Relaxed surfaces of Ta3Te2 (I4/mmm)

Miller indices refer to the conventional cell with roughly a = 3.5 Å, c = 19.0 Å. A slab's termination, or an adsorbate's site, needn't be the most stable one. Unless it was free, the lattice is the bulk crystal's, which may come from another functional.

A (001) slab (Ta3Te2), relaxed in RPBE:
5
Lattice="3.4788 0 0 0 3.4788 0 0 0 20.9804" pbc="T T F"
Te 0 0 7.415
Ta 1.739 1.739 8.981
Ta 0 0 10.49
Ta 1.739 1.739 11.999
Te 0 0 13.565

A (001) slab with H added as an adsorbate (HTa12Te8), relaxed in RPBE with the first 12 atoms held:
21
Lattice="6.9576 0 0 0 6.9576 0 0 0 20.9804" pbc="T T F"
Te 0 0 6.165
Te 3.479 0 6.165
Te 0 3.479 6.165
Te 3.479 3.479 6.165
Ta 1.739 1.739 7.731
Ta 5.218 1.739 7.731
Ta 1.739 5.218 7.731
Ta 5.218 5.218 7.731
Ta 0 0 9.24
Ta 3.479 0 9.24
Ta 0 3.479 9.24
Ta 3.479 3.479 9.24
Ta 5.218 5.218 10.721
Ta 5.218 1.739 10.775
Ta 1.739 5.218 10.775
Ta 1.739 1.739 10.906
Te 3.519 3.519 12.314
Te 6.918 3.519 12.314
Te 3.519 6.918 12.314
Te 6.918 6.918 12.314
H 1.739 1.739 12.73

A (001) slab with S added as an adsorbate (STa12Te8), relaxed in RPBE with the first 12 atoms held:
21
Lattice="6.9576 0 0 0 6.9576 0 0 0 20.9804" pbc="T T F"
Te 0 0 6.165
Te 3.479 0 6.165
Te 0 3.479 6.165
Te 3.479 3.479 6.165
Ta 1.739 1.739 7.731
Ta 5.218 1.739 7.731
Ta 1.739 5.218 7.731
Ta 5.218 5.218 7.731
Ta 0 0 9.24
Ta 3.479 0 9.24
Ta 0 3.479 9.24
Ta 3.479 3.479 9.24
Ta 5.218 5.218 10.654
Ta 5.217 1.74 10.807
Ta 1.738 5.219 10.806
Ta 1.736 1.74 10.988
Te 3.509 3.512 12.34
Te 6.921 3.513 12.341
Te 3.509 6.926 12.341
Te 6.921 6.925 12.341
S 1.738 1.74 13.831

A (001) slab with S added as an adsorbate (STa12Te8), relaxed in RPBE with the first 12 atoms held:
21
Lattice="6.9576 0 0 0 6.9576 0 0 0 20.9804" pbc="T T F"
Te 0 0 6.165
Te 3.479 0 6.165
Te 0 3.479 6.165
Te 3.479 3.479 6.165
Ta 1.739 1.739 7.731
Ta 5.218 1.739 7.731
Ta 1.739 5.218 7.731
Ta 5.218 5.218 7.731
Ta 0 0 9.24
Ta 3.479 0 9.24
Ta 0 3.479 9.24
Ta 3.479 3.479 9.24
Ta 1.695 1.695 10.785
Ta 5.261 1.696 10.784
Ta 1.696 5.261 10.784
Ta 5.261 5.261 10.784
Te 3.479 0 12.335
Te 0 3.479 12.335
Te 3.478 3.478 12.285
Te 0.005 0.005 12.559
S 0.049 0.049 14.899

A (001) slab with OH added as an adsorbate (HOTa12Te8), relaxed in RPBE with the first 12 atoms held:
22
Lattice="6.9576 0 0 0 6.9576 0 0 0 20.9804" pbc="T T F"
Te 0 0 6.165
Te 3.479 0 6.165
Te 0 3.479 6.165
Te 3.479 3.479 6.165
Ta 1.739 1.739 7.731
Ta 5.218 1.739 7.731
Ta 1.739 5.218 7.731
Ta 5.218 5.218 7.731
Ta 0 0 9.24
Ta 3.479 0 9.24
Ta 0 3.479 9.24
Ta 3.479 3.479 9.24
Ta 5.216 5.218 10.697
Ta 5.215 1.734 10.776
Ta 1.743 5.224 10.776
Ta 1.739 1.741 10.971
Te 3.531 3.524 12.305
Te 6.881 3.554 12.281
Te 3.554 6.888 12.298
Te 6.911 6.909 12.309
O 1.838 1.598 13.45
H 1.365 2.258 13.987

A (001) slab with OH added as an adsorbate (HOTa12Te8), relaxed in RPBE with the first 12 atoms held:
22
Lattice="6.9576 0 0 0 6.9576 0 0 0 20.9804" pbc="T T F"
Te 0 0 6.165
Te 3.479 0 6.165
Te 0 3.479 6.165
Te 3.479 3.479 6.165
Ta 1.739 1.739 7.731
Ta 5.218 1.739 7.731
Ta 1.739 5.218 7.731
Ta 5.218 5.218 7.731
Ta 0 0 9.24
Ta 3.479 0 9.24
Ta 0 3.479 9.24
Ta 3.479 3.479 9.24
Ta 5.233 5.233 10.737
Ta 1.698 1.698 10.799
Ta 5.26 1.703 10.78
Ta 1.703 5.259 10.777
Te 3.471 3.471 12.279
Te 6.952 3.522 12.311
Te 3.519 6.952 12.31
Te 0.097 0.103 12.535
O 0.767 0.815 14.511
H 0.289 0.31 15.194
